Relaxed point defects in CuIn2PS2 (I-4m2)

Each is one defect in a periodic cell, named by the atoms that it adds and removes. Nearby atoms may have rearranged, and its site needn't be the most stable one. Unless it was free, the lattice is the bulk crystal's, which may come from another functional.

Cu in place of one In atom (Cu10In17P9S18, charge -2), loosely relaxed in r2SCAN:
54
Lattice="-6.0589 -6.0589 -8.3532 -6.0589 6.0589 -8.3532 6.0589 -6.0589 -8.3532" pbc="T T T"
P -6.058 -4.304 -20.748
In -6.06 -2.138 -19.475
In -2.027 -10.084 -19.39
In -2.025 -2.04 -19.39
In -2.106 -6.062 -19.31
S -4.15 -6.057 -17.946
S -8.072 -2.03 -17.912
S -4.048 -2.031 -17.912
Cu -4.045 -8.037 -16.755
Cu -4.054 -4.078 -16.756
Cu -0.005 -8.075 -16.703
Cu -0.003 -4.038 -16.698
Cu -0.002 0 -16.681
S -6.061 -0.004 -15.557
S -2.028 -8.098 -15.522
S -6.06 -4.028 -15.541
S -2.028 -4.018 -15.521
S -10.076 -0.001 -15.537
S -2.045 -0.001 -15.538
In -2.001 -6.059 -14.068
In -1.929 -10.118 -13.989
In 1.93 -10.118 -13.988
In -6.063 -2.015 -14.044
In -1.931 -2.002 -13.986
In 1.924 -2.003 -13.987
P -4.041 -6.061 -12.544
P -0.001 -6.055 -12.52
P -8.091 -2 -12.535
P -4.035 -2 -12.536
P -8.085 1.995 -12.536
P -4.033 1.995 -12.537
P -0.003 -1.751 -12.39
In -0.004 -3.917 -11.117
In -4.038 -4.026 -11.036
In -3.956 -0.002 -10.958
Cu -0.002 0 -10.951
In -4.034 4.018 -11.038
S -2.017 -4.022 -9.556
S 2.011 -4.023 -9.557
S -1.911 0.002 -9.593
S -6.061 -4.041 -9.535
S -6.061 0.005 -9.532
S -6.059 4.047 -9.537
Cu -2.017 -6.058 -8.411
Cu 2.014 -6.059 -8.41
Cu -2.028 -1.975 -8.396
Cu -2.023 1.983 -8.406
S -4.035 -2.041 -7.172
S 0 -2.035 -7.184
S -4.033 2.039 -7.17
In 0 -4.053 -5.693
In -4.06 -0.001 -5.714
In -0.002 -0.002 -5.721
P -2.021 -0.003 -4.19

Cu in place of one In atom (Cu10In17P9S18, charge -1, atomic moments summing to 0.9 μB), loosely relaxed in r2SCAN:
54
Lattice="-6.0589 -6.0589 -8.3532 -6.0589 6.0589 -8.3532 6.0589 -6.0589 -8.3532" pbc="T T T"
P -6.06 -4.292 -20.755
In -6.062 -2.133 -19.472
In -2.028 -10.088 -19.387
In -2.027 -2.037 -19.387
In -2.116 -6.063 -19.326
S -4.164 -6.058 -17.935
S -8.072 -2.036 -17.905
S -4.05 -2.034 -17.906
Cu -4.043 -4.089 -16.751
Cu -4.039 -8.028 -16.748
Cu -0.003 -4.048 -16.707
Cu -0.002 0.002 -16.683
S -6.061 -0.004 -15.551
S -2.021 -8.097 -15.529
S -6.058 -4.025 -15.528
S -2.023 -4.019 -15.529
S -10.077 -0.002 -15.544
S -2.044 0 -15.543
In -2.004 -6.059 -14.063
In -1.934 -10.12 -13.995
In 1.935 -10.123 -13.995
In -6.063 -2.007 -14.035
In -1.937 -1.997 -13.993
In 1.93 -1.999 -13.993
P -4.038 -6.061 -12.542
P -0.002 -6.056 -12.523
P -8.095 -2.006 -12.534
P -4.031 -2.004 -12.535
P -8.091 2 -12.534
P -4.028 2.001 -12.536
P -0.003 -1.762 -12.398
In -0.003 -3.923 -11.116
In -4.037 -4.028 -11.035
In -3.949 -0.001 -10.973
Cu -0.002 0.003 -10.964
In -4.035 4.022 -11.034
S -2.016 -4.02 -9.552
S 2.009 -4.02 -9.551
S -1.9 0.003 -9.582
S -6.062 -4.039 -9.535
S -6.062 0.005 -9.546
S -6.06 4.046 -9.536
Cu -2.014 -6.059 -8.414
Cu 2.011 -6.059 -8.414
Cu -6.061 -2.005 -8.356
Cu -2.023 -1.968 -8.395
Cu -2.025 1.97 -8.395
S -4.037 -2.04 -7.179
S 0.001 -2.038 -7.171
S -4.04 2.039 -7.176
In 0 -4.061 -5.683
In -4.059 -0.001 -5.711
In -0.002 -0.001 -5.708
P -2.026 -0.003 -4.189

In in place of one S atom (Cu9In19P9S17, charge +1), loosely relaxed in r2SCAN:
54
Lattice="-6.0589 -6.0589 -8.3532 -6.0589 6.0589 -8.3532 6.0589 -6.0589 -8.3532" pbc="T T T"
P -6.061 -4.058 -20.885
In -6.06 -2.031 -19.409
In -1.991 -2.02 -19.358
In -1.996 -6.112 -19.342
S -8.057 -1.99 -17.854
S -4.06 -1.984 -17.856
S -4.066 -6.118 -17.835
Cu -3.656 -4.04 -17.045
Cu 0.002 -4.05 -16.671
In -6.065 -4.09 -15.816
S -6.057 0.169 -15.582
S -2.004 -8.11 -15.532
S -1.994 -4.054 -15.483
S -10.112 -0.009 -15.531
S -2.005 -0.009 -15.531
In -6.063 -1.853 -14.185
In -2.028 -6.121 -14.018
In -10.081 -1.993 -14.011
In -2.03 -1.993 -14.01
In -6.061 1.974 -13.921
P -4.076 -6.115 -12.556
P -8.036 -2.012 -12.551
P -4.082 -2.016 -12.558
P 0.004 -6.059 -12.519
P 0.003 -2.047 -12.513
P -8.104 1.99 -12.459
P -4.016 1.988 -12.461
In -8.036 -4.062 -11.083
In -4.077 -4.066 -11.084
In 0.001 -4.056 -10.985
In -4.066 -0.057 -10.995
In 0.003 -0.021 -11.045
In -4.066 4.034 -11.003
S -2.068 -4.061 -9.575
S 2.071 -4.054 -9.576
S -6.056 -4.058 -9.546
S -1.995 -0.066 -9.488
S -6.058 -0.013 -9.478
S -6.058 4.026 -9.486
Cu -2.403 2.004 -8.697
Cu -6.058 -6.056 -8.374
Cu -6.057 -2.064 -8.375
Cu -2.038 -6.028 -8.333
Cu 2.041 -6.021 -8.337
Cu -2.034 -2.1 -8.325
Cu 2.038 -2.096 -8.322
S 0.001 -2.263 -7.218
S -4.052 -2.053 -7.179
S -4.062 2.004 -7.128
In 0.008 -0.25 -5.818
In -4.023 -4.061 -5.688
In 4.02 -4.061 -5.689
In -4.023 -0.064 -5.666
P -1.974 -0.052 -4.205

In in place of one S atom (Cu9In19P9S17, charge +3), relaxed in r2SCAN:
54
Lattice="-6.0589 -6.0589 -8.3532 -6.0589 6.0589 -8.3532 6.0589 -6.0589 -8.3532" pbc="T T T"
P -6.06 -4.05 -20.943
In -6.06 -2.032 -19.47
In -2.003 -6.07 -19.364
In -1.999 -2.057 -19.36
S -4.103 -6.112 -17.893
S -8.032 -1.984 -17.874
S -4.088 -1.987 -17.875
Cu -3.652 -4.036 -17.083
Cu 0.006 -8.089 -16.686
Cu -4.043 0.017 -16.678
In -6.061 -4.346 -16.136
S -2.023 -8.093 -15.56
S -10.093 -0.014 -15.566
S -2.022 -0.019 -15.563
S -1.989 -4.072 -15.548
S -6.057 0.001 -15.53
In -2.005 -6.112 -14.067
In -2.003 -2.018 -14.096
In -6.055 -1.641 -13.714
P 0 -6.049 -12.551
P 0.003 -2.096 -12.577
P -3.981 -6.068 -12.48
P -8.147 -2.077 -12.484
P -3.965 -2.085 -12.483
P -8.106 1.997 -12.52
P -4.015 1.99 -12.521
In 0.002 -0.044 -11.176
In 0.003 -4.067 -11.003
In -4.057 -0.018 -11.012
In -4.06 3.993 -11.006
In -4.049 -4.083 -10.923
In 4.051 -4.074 -10.925
S -6.059 -4.048 -9.465
S -1.994 -4.039 -9.493
S 1.998 -4.044 -9.492
S -1.954 -0.05 -9.54
S -6.059 -0.037 -9.517
S -6.059 4.034 -9.511
Cu -2.41 2.024 -8.731
Cu -6.061 1.995 -8.391
Cu -6.058 6.038 -8.352
Cu -2.012 -6.035 -8.326
Cu -2.006 -2.037 -8.316
Cu 2.023 -2.044 -8.318
S 0.006 -2.071 -7.165
S -4.025 -2.032 -7.207
S -4.071 1.992 -7.195
In -4.034 -4.054 -5.738
In 4.03 -4.057 -5.737
In -4.055 -0.049 -5.716
In -4.052 4.047 -5.744
In -0.003 -4.051 -5.643
In -0.001 -0.289 -5.444
P -2.08 -0.002 -4.128

In in place of one S atom (Cu9In19P9S17, charge -1), loosely relaxed in r2SCAN:
54
Lattice="-6.0589 -6.0589 -8.3532 -6.0589 6.0589 -8.3532 6.0589 -6.0589 -8.3532" pbc="T T T"
Cu -6.059 -6.049 -25.031
In -4.082 -8.015 -22.223
P -6.059 -4.03 -20.821
In -1.982 -10.108 -19.422
In -6.061 -5.87 -19.081
In -6.063 -2.181 -19.094
S -3.824 -6.081 -17.852
S -8.291 -1.985 -17.849
S -3.831 -1.978 -17.845
Cu -3.353 -4.027 -16.989
Cu -3.986 -8.095 -16.673
Cu -0.001 -8.088 -16.678
Cu 0.001 -4.042 -16.693
In -6.059 -4.056 -16.495
S -6.061 0.08 -15.621
S -1.99 -8.068 -15.458
S -10.131 -0.008 -15.457
S -1.989 -0.001 -15.458
S -1.865 -4.035 -15.319
In -6.052 -5.938 -14.379
In -6.069 -2.15 -14.395
In -2.017 -10.093 -13.989
In -1.98 -6.12 -13.875
In 1.982 -6.124 -13.877
In -1.98 -1.951 -13.873
P -4.139 -6.042 -12.604
P -7.977 -2.049 -12.61
P -4.147 -2.043 -12.616
P -8.041 2.01 -12.537
P -4.079 2.018 -12.539
P 0.003 -6.162 -12.285
P -0.002 -1.891 -12.279
In -4.08 -4.039 -11.068
In -7.966 -0.064 -11.095
In -4.151 -0.057 -11.101
In -0.001 -4.028 -10.924
S -6.06 -4.037 -9.506
S -2.101 -4.038 -9.527
S 2.099 -4.028 -9.527
S -6.056 -0.005 -9.495
S -2.238 -0.033 -9.496
S -6.061 4.047 -9.492
Cu -2.705 2.019 -8.633
Cu -2.076 -6.033 -8.32
Cu 2.074 -6.023 -8.321
Cu -2.076 -2.048 -8.32
S -0.001 -2.099 -7.266
S -4.072 -2.015 -7.105
S -4.195 2.022 -6.964
In -0.002 -4.04 -5.763
In -4.043 -4.041 -5.635
P -1.918 0.009 -4.253
In -1.913 -1.98 -2.741
In 1.908 -1.972 -2.741

In in place of one S atom (Cu9In19P9S17, charge -3), loosely relaxed in r2SCAN:
54
Lattice="-6.0589 -6.0589 -8.3532 -6.0589 6.0589 -8.3532 6.0589 -6.0589 -8.3532" pbc="T T T"
In -4.108 -7.981 -22.222
P -6.062 -4.022 -20.832
In -6.062 -5.809 -18.976
In -6.06 -2.251 -18.947
S -3.736 -6.079 -17.802
S -8.403 -1.99 -17.8
S -3.714 -1.984 -17.8
Cu -3.289 -4.032 -16.961
Cu 0.002 -12.086 -16.693
Cu -3.991 -8.121 -16.697
Cu 0 -8.109 -16.693
Cu -0.001 -4.038 -16.655
In -6.06 -4.044 -16.54
S -6.058 0.096 -15.64
S -1.993 -8.081 -15.489
S -10.128 0.011 -15.481
S -1.99 0.017 -15.486
S -1.851 -4.032 -15.264
In -6.051 -5.934 -14.413
In -6.069 -2.153 -14.408
In -1.987 -10.09 -13.991
In -1.949 -6.152 -13.871
In 1.952 -6.16 -13.873
In -1.956 -1.914 -13.872
P -4.136 -6.075 -12.623
P -7.984 -2.007 -12.617
P -4.141 -2.007 -12.624
P -4.079 2.017 -12.552
P -8.043 2.015 -12.548
P 0.002 -6.258 -12.247
P -0.003 -1.817 -12.248
In -8.048 -4.046 -11.13
In -4.071 -4.042 -11.13
In -7.95 -0.041 -11.071
In -4.171 -0.039 -11.077
In -7.944 4.074 -11.08
In -4.175 4.075 -11.08
In -0.002 -4.039 -11.033
S -6.06 -4.037 -9.563
S -2.095 -4.041 -9.584
S 2.092 -4.032 -9.585
S -6.058 0.007 -9.462
S -2.329 -0.03 -9.451
S -6.06 4.039 -9.463
Cu -2.77 2.016 -8.609
Cu -2.072 -6.014 -8.342
Cu 2.072 -6.007 -8.347
Cu -2.071 -2.069 -8.346
S -0.002 -2.126 -7.285
S -4.068 -2.03 -7.136
S -4.209 2.022 -6.911
In -0.003 -4.047 -5.755
In -4.075 -4.037 -5.633
P -1.919 -0.017 -4.274

In in place of one S atom (Cu9In19P9S17, charge -2, atomic moments summing to 0.6 μB), loosely relaxed in r2SCAN:
54
Lattice="-6.0589 -6.0589 -8.3532 -6.0589 6.0589 -8.3532 6.0589 -6.0589 -8.3532" pbc="T T T"
In -4.097 -7.989 -22.221
P -6.061 -4.024 -20.824
In -6.061 -5.835 -19.024
In -6.06 -2.233 -18.993
S -3.777 -6.08 -17.822
S -8.362 -1.988 -17.819
S -3.756 -1.982 -17.817
Cu -3.312 -4.033 -16.963
Cu 0 -12.093 -16.69
Cu -3.987 -8.113 -16.689
Cu -0.001 -8.101 -16.686
Cu 0 -4.038 -16.666
In -6.06 -4.047 -16.518
S -6.058 0.093 -15.639
S -1.989 -8.079 -15.472
S -10.132 0.008 -15.468
S -1.987 0.012 -15.47
S -1.852 -4.037 -15.278
In -6.051 -5.945 -14.41
In -6.069 -2.142 -14.407
In -2.001 -10.093 -13.984
In -1.961 -6.145 -13.866
In 1.963 -6.148 -13.869
In -1.967 -1.928 -13.872
P -4.141 -6.063 -12.622
P -7.98 -2.018 -12.618
P -4.144 -2.019 -12.625
P -8.041 2.015 -12.543
P -4.079 2.017 -12.544
P 0.001 -6.226 -12.258
P -0.003 -1.85 -12.263
In -8.042 -4.044 -11.113
In -4.078 -4.041 -11.113
In -7.959 -0.048 -11.079
In -4.161 -0.047 -11.084
In -0.001 -4.038 -10.991
S -2.1 -4.039 -9.569
S 2.098 -4.029 -9.568
S -6.06 -4.035 -9.545
S -6.058 0.003 -9.476
S -2.287 -0.028 -9.467
S -6.061 4.043 -9.477
Cu -2.749 2.018 -8.61
Cu -2.076 -6.018 -8.339
Cu 2.077 -6.009 -8.343
Cu -2.075 -2.064 -8.34
S -0.002 -2.121 -7.279
S -4.07 -2.025 -7.12
S -4.208 2.022 -6.924
In -0.001 -4.048 -5.757
In -4.06 -4.037 -5.629
P -1.915 -0.004 -4.273
In -1.896 -1.979 -2.736
In 1.893 -1.978 -2.733

In in place of one P atom (Cu9In19P8S18, charge -2), relaxed in r2SCAN:
54
Lattice="-6.0589 -6.0589 -8.3532 -6.0589 6.0589 -8.3532 6.0589 -6.0589 -8.3532" pbc="T T T"
In -6.064 -4.054 -21.043
In -6.056 -5.969 -19.27
In -2.04 -6.033 -19.345
In -6.061 -2.132 -19.276
In -2.04 -2.054 -19.347
S -3.998 -6.064 -17.797
S -8.117 -2.013 -17.799
S -4.002 -2.018 -17.804
Cu -4.011 -4.041 -16.665
Cu 0.001 -4.039 -16.666
S -10.044 -0.066 -15.65
S -2.075 -0.071 -15.654
S -2.073 -8.019 -15.65
S -6.057 -4.04 -15.498
S -2.004 -4.042 -15.466
S -6.057 0.016 -15.509
In -1.976 -6.114 -14.038
In -10.14 -1.969 -14.036
In -6.057 -2.008 -14.018
In -1.974 -1.972 -14.036
P -4.022 -6.085 -12.519
P 0 -6.139 -12.48
P -8.093 -1.998 -12.517
P -4.021 -1.996 -12.517
P 0.002 -1.956 -12.477
P -8.063 2.015 -12.526
P -4.059 2.02 -12.526
In 0 -4.049 -11.155
In -4.026 -4.042 -11.035
In 4.027 -4.044 -11.034
In -4.016 0.029 -10.993
In -4.016 4.008 -10.993
S -1.986 -4.038 -9.572
S 1.986 -4.04 -9.571
S -6.058 -4.037 -9.543
S -6.057 0.029 -9.525
S -6.058 4.016 -9.526
S -2.057 -0.002 -9.446
Cu -1.946 -6.024 -8.4
Cu 1.946 -6.031 -8.406
Cu -1.954 -2.053 -8.399
Cu 1.946 -2.056 -8.398
Cu -6.062 -2.006 -8.381
Cu -2.044 2.02 -8.311
S -3.989 -1.957 -7.297
S -0.003 -2.039 -7.156
S -4.052 2.019 -7.112
In -3.963 -4.04 -5.845
In 3.955 -4.047 -5.847
In -4.083 -0.053 -5.684
In 0 -0.016 -5.666
In -0.003 -4.042 -5.632
P -2.036 -0.027 -4.165
Cu 0.001 -0.013 -0.024

In in place of one P atom (Cu9In19P8S18, charge -1, atomic moments summing to 0.7 μB), relaxed in r2SCAN:
54
Lattice="-6.0589 -6.0589 -8.3532 -6.0589 6.0589 -8.3532 6.0589 -6.0589 -8.3532" pbc="T T T"
In -6.06 -4.05 -20.956
In -2.051 -6.045 -19.351
In -10.066 -2.041 -19.351
In -2.056 -2.042 -19.353
In -6.048 -6.036 -19.249
In -6.07 -2.065 -19.247
S -3.995 -6.068 -17.785
S -8.123 -2.007 -17.784
S -4.004 -2.01 -17.792
Cu -4.016 -4.039 -16.66
Cu 0 -4.039 -16.671
S -2.056 -8.002 -15.651
S -10.063 -0.082 -15.65
S -2.053 -0.074 -15.645
S -6.058 -4.041 -15.501
S -2.004 -4.04 -15.483
S -6.056 0.02 -15.494
In -1.982 -6.088 -14.028
In -6.057 -2.014 -14.02
In -1.98 -1.994 -14.027
P -4.025 -6.081 -12.521
P -0.001 -6.115 -12.48
P -8.091 -2.004 -12.52
P -4.023 -2.003 -12.52
P 0.002 -1.984 -12.479
P -8.128 2.016 -12.547
P -3.991 2.018 -12.547
In 0 -4.051 -11.119
In -4.027 -4.043 -11.032
In 4.029 -4.044 -11.032
In -4.003 0.015 -11
S -1.994 -4.037 -9.557
S 1.995 -4.04 -9.558
S -6.056 0.043 -9.551
S -6.062 4.001 -9.552
S -6.058 -4.037 -9.542
S -2.054 -0.006 -9.439
Cu -1.947 -6.02 -8.391
Cu 1.955 -6.027 -8.395
Cu -1.959 -2.052 -8.394
Cu 1.947 -2.058 -8.392
Cu -6.06 -1.989 -8.396
Cu -2.041 2.019 -8.306
S -4.006 -1.952 -7.291
S -0.004 -2.043 -7.143
S -4.054 2.016 -7.13
In -3.993 -4.051 -5.933
In 3.991 -4.034 -5.934
In -4.078 -0.031 -5.674
In 0 -0.01 -5.667
In -4.076 4.062 -5.674
In -0.001 -4.041 -5.623
P -2.035 -0.022 -4.168
Cu 0 -0.029 -0.042

In in place of one Cu atom (Cu8In19P9S18, charge +2), loosely relaxed in r2SCAN:
54
Lattice="-6.0589 -6.0589 -8.3532 -6.0589 6.0589 -8.3532 6.0589 -6.0589 -8.3532" pbc="T T T"
P -6.056 -4.045 -20.843
In -10.014 -2.042 -19.445
In -2.1 -2.043 -19.446
In -2.036 -6.067 -19.343
In -6.059 -2.009 -19.348
S -4.033 -6.056 -17.855
S -8.088 -2.035 -17.87
S -4.028 -2.032 -17.874
Cu -4.045 -4.043 -16.712
Cu -0.003 -8.005 -16.635
Cu -0.006 -4.125 -16.638
S -6.058 -4.039 -15.556
S -6.056 -0.002 -15.568
S -2.032 -8.079 -15.532
S -2.03 -4.044 -15.533
S -9.994 -0.005 -15.465
S -2.122 0 -15.462
In -6.057 -2.023 -14.091
In -2.015 -10.02 -13.977
In -2.011 -6.062 -14.041
In -2.016 -2.102 -13.98
P -4.053 -6.063 -12.545
P 0 -6.062 -12.517
P -8.056 -1.994 -12.54
P -4.059 -1.993 -12.539
P 0.002 -2.016 -12.492
P -8.057 1.982 -12.539
P -4.059 1.983 -12.538
In -3.958 -4.027 -11.092
In 3.958 -4.029 -11.094
In 0.001 -4.054 -10.998
In -4.022 -0.007 -10.989
In 0 -0.003 -10.97
S -6.061 -3.88 -9.593
S -6.056 3.88 -9.595
S -2.029 -4.024 -9.521
S 2.031 -4.022 -9.52
S -6.059 -0.003 -9.517
S -2.024 0.001 -9.5
Cu -1.966 -6.059 -8.444
Cu 1.972 -6.057 -8.442
Cu -2.018 -2.015 -8.357
Cu 2.013 -2.013 -8.358
Cu -2.019 2.012 -8.353
S -4.029 -2.023 -7.177
S -0.001 -2.027 -7.203
S -4.03 2.013 -7.179
In 0.002 -4.042 -5.736
In -4.048 -0.005 -5.689
In 0.001 -0.005 -5.737
In -4.04 -3.966 -5.627
In -4.039 3.954 -5.627
P -2.006 -0.006 -4.194
In 0.001 -0.002 -0.054

In in place of one Cu atom (Cu8In19P9S18, charge +1, atomic moments summing to 0.7 μB), relaxed in r2SCAN:
54
Lattice="-6.0589 -6.0589 -8.3532 -6.0589 6.0589 -8.3532 6.0589 -6.0589 -8.3532" pbc="T T T"
P -6.057 -4.039 -20.848
In -10.025 -2.037 -19.429
In -2.09 -2.04 -19.431
In -2.028 -6.067 -19.35
In -6.058 -2.009 -19.344
S -4.033 -6.057 -17.861
S -8.084 -2.033 -17.87
S -4.031 -2.031 -17.871
Cu -4.045 -4.045 -16.714
Cu -0.003 -8.002 -16.629
Cu -0.003 -4.125 -16.631
S -6.058 -4.04 -15.556
S -6.057 -0.001 -15.56
S -2.034 -8.079 -15.533
S -2.031 -4.045 -15.536
S -9.951 -0.004 -15.45
S -2.167 -0.002 -15.448
In -6.057 -2.022 -14.085
In -2.019 -10.032 -13.989
In -2.011 -6.062 -14.048
In -2.021 -2.092 -13.991
P -4.046 -6.062 -12.545
P 0 -6.061 -12.521
P -8.06 -2.005 -12.537
P -4.056 -2.003 -12.536
P 0.002 -2.025 -12.499
P -8.059 1.992 -12.536
P -4.054 1.994 -12.534
In -3.968 -4.029 -11.076
In 3.968 -4.032 -11.077
In 0 -4.054 -10.993
In -4.031 -0.006 -10.995
In 0 -0.005 -10.982
S -6.059 -3.85 -9.613
S -6.058 3.85 -9.613
S -2.026 -4.025 -9.518
S 2.026 -4.023 -9.519
S -6.059 -0.003 -9.516
S -2.025 0 -9.507
Cu -1.957 -6.059 -8.446
Cu 1.96 -6.057 -8.446
Cu -2.016 -2.015 -8.358
Cu 2.013 -2.013 -8.359
Cu -2.016 2.012 -8.357
S -4.027 -2.023 -7.18
S -0.001 -2.026 -7.202
S -4.027 2.012 -7.181
In 0.003 -4.043 -5.73
In -4.048 -0.006 -5.696
In 0.001 -0.004 -5.729
In -4.035 -3.977 -5.636
In -4.035 3.966 -5.639
P -2.013 -0.006 -4.194
In 0 0 -0.047

S in place of one P atom (Cu25In50P24S51, charge +1), relaxed in r2SCAN:
150
Lattice="-10.0982 -10.0982 -8.3532 -10.0982 10.0982 -8.3532 10.0982 -10.0982 -8.3532" pbc="T T T"
In -8.001 -8.076 -22.459
In -8.06 -12.134 -22.401
P -6.051 -12.126 -20.883
S -10.099 -8.079 -20.885
P -6.075 -8.078 -20.861
In -6.043 -10.119 -19.362
In -14.154 -6.035 -19.363
In -6.043 -6.036 -19.363
In -10.098 -5.987 -19.309
S -4.032 -14.137 -17.869
S -8.073 -10.085 -17.874
S -4.035 -10.096 -17.873
S -12.122 -6.072 -17.876
S -8.074 -6.073 -17.875
S -4.035 -6.061 -17.874
S -16.164 -2.02 -17.87
S -12.119 -2.025 -17.875
S -8.078 -2.025 -17.876
S -4.031 -2.019 -17.87
Cu -4.032 -16.158 -16.705
Cu -8.079 -12.112 -16.708
Cu -4.037 -12.116 -16.708
Cu -8.078 -8.074 -16.694
Cu -4.038 -8.079 -16.705
Cu -12.118 -4.047 -16.709
Cu -8.079 -4.047 -16.709
Cu -4.037 -4.043 -16.708
S -2.005 -16.149 -15.535
S -6.059 -12.109 -15.541
S -2.018 -12.111 -15.539
S -10.099 -8.077 -15.53
S -6.057 -8.076 -15.534
S -2.019 -8.077 -15.537
S -14.139 -4.043 -15.54
S -10.098 -4.043 -15.534
S -6.059 -4.043 -15.54
S -2.017 -4.043 -15.538
S -18.193 -0.004 -15.533
S -14.144 0.001 -15.536
S -10.098 0.001 -15.538
S -6.054 0.002 -15.535
S -2.005 -0.004 -15.532
In -14.127 -2.021 -14.052
In -6.07 -2.021 -14.05
In -2.101 2.022 -14.105
In -2.04 -14.117 -14.049
In 2.039 -14.118 -14.05
In -6.058 -10.095 -14.041
In -2.021 -10.091 -14.044
In 2.02 -10.09 -14.044
In -10.099 -6.056 -14.035
In -6.057 -6.057 -14.04
In -2.021 -6.063 -14.042
In 2.02 -6.062 -14.043
In -10.098 -2.015 -14.047
In -2.039 -2.036 -14.047
In -14.141 2.021 -14.048
In -10.099 2.022 -14.049
In -6.059 2.022 -14.047
P 0 -14.152 -12.55
P -4.048 -14.126 -12.531
P 4.047 -14.127 -12.531
P -8.076 -10.098 -12.53
P -4.04 -10.092 -12.529
P 0 -10.099 -12.532
P 4.039 -10.093 -12.529
P -12.121 -6.054 -12.53
P -8.077 -6.054 -12.53
P -4.039 -6.06 -12.528
P 0 -6.056 -12.531
P 4.038 -6.061 -12.528
P -12.116 -2.016 -12.532
P -8.081 -2.017 -12.531
P -4.047 -2.028 -12.529
P 0 -2.003 -12.547
P -12.125 2.021 -12.532
P -8.075 2.021 -12.531
P -4.027 2.02 -12.505
In -4.044 -12.102 -11.007
In 0 -12.115 -11.013
In 4.045 -12.103 -11.007
In -8.077 -8.076 -11.023
In -4.039 -8.076 -11.008
In 0 -8.078 -11.008
In 4.038 -8.077 -11.008
In -4.044 -4.051 -11.004
In 4.044 -4.051 -11.005
In -12.117 -4.036 -11.018
In -8.079 -4.036 -11.017
In 0 -4.042 -11.011
In 0.001 -0.073 -10.951
In -12.113 0.001 -11.015
In -8.084 0.001 -11.014
In -4.056 -0.021 -11.007
In -12.112 4.041 -11.016
In -8.083 4.041 -11.015
S -10.098 -8.079 -9.531
S -6.066 -8.078 -9.521
S -2.021 -8.078 -9.517
S 2.02 -8.078 -9.518
S 6.066 -8.078 -9.521
S -10.099 -4.036 -9.523
S -6.067 -4.039 -9.515
S -2.02 -4.034 -9.52
S 2.02 -4.034 -9.521
S -10.099 0.001 -9.521
S -6.064 0.002 -9.519
S -2.024 0.014 -9.521
S -10.098 4.039 -9.521
S -6.063 4.037 -9.52
S -10.098 8.077 -9.523
Cu -6.068 -10.099 -8.352
Cu -2.022 -10.101 -8.354
Cu 2.022 -10.102 -8.355
Cu 6.066 -10.098 -8.352
Cu -10.101 -6.058 -8.376
Cu -6.067 -6.06 -8.352
Cu -2.023 -6.057 -8.354
Cu 2.022 -6.057 -8.354
Cu -10.099 -2.019 -8.357
Cu -6.062 -2.018 -8.354
Cu -2.02 -2.013 -8.356
Cu -10.099 2.019 -8.355
Cu -6.061 2.019 -8.352
Cu -10.099 6.058 -8.358
Cu -6.062 6.056 -8.355
Cu -2.021 2.022 -8.34
S -8.095 -6.051 -7.182
S -4.045 -6.056 -7.182
S 0 -6.056 -7.185
S 4.045 -6.056 -7.182
S -8.081 -2.013 -7.185
S -4.04 -2.011 -7.187
S 0 -2.011 -7.182
S -8.08 2.022 -7.184
S -4.043 2.022 -7.18
S -8.081 6.056 -7.185
In -4.028 -4.033 -5.699
In 0 -4.039 -5.696
In 4.027 -4.032 -5.699
In -4.042 0.002 -5.688
In 0 0.001 -5.682
In -4.042 4.041 -5.687
P -2.017 -4.039 -4.18
P 2.017 -4.039 -4.179
P -2.023 0 -4.178
In -2.018 -2.02 -2.666
In 2.019 -2.02 -2.665
In -2.021 2.021 -2.671
Cu 0.001 -0.001 -0.019
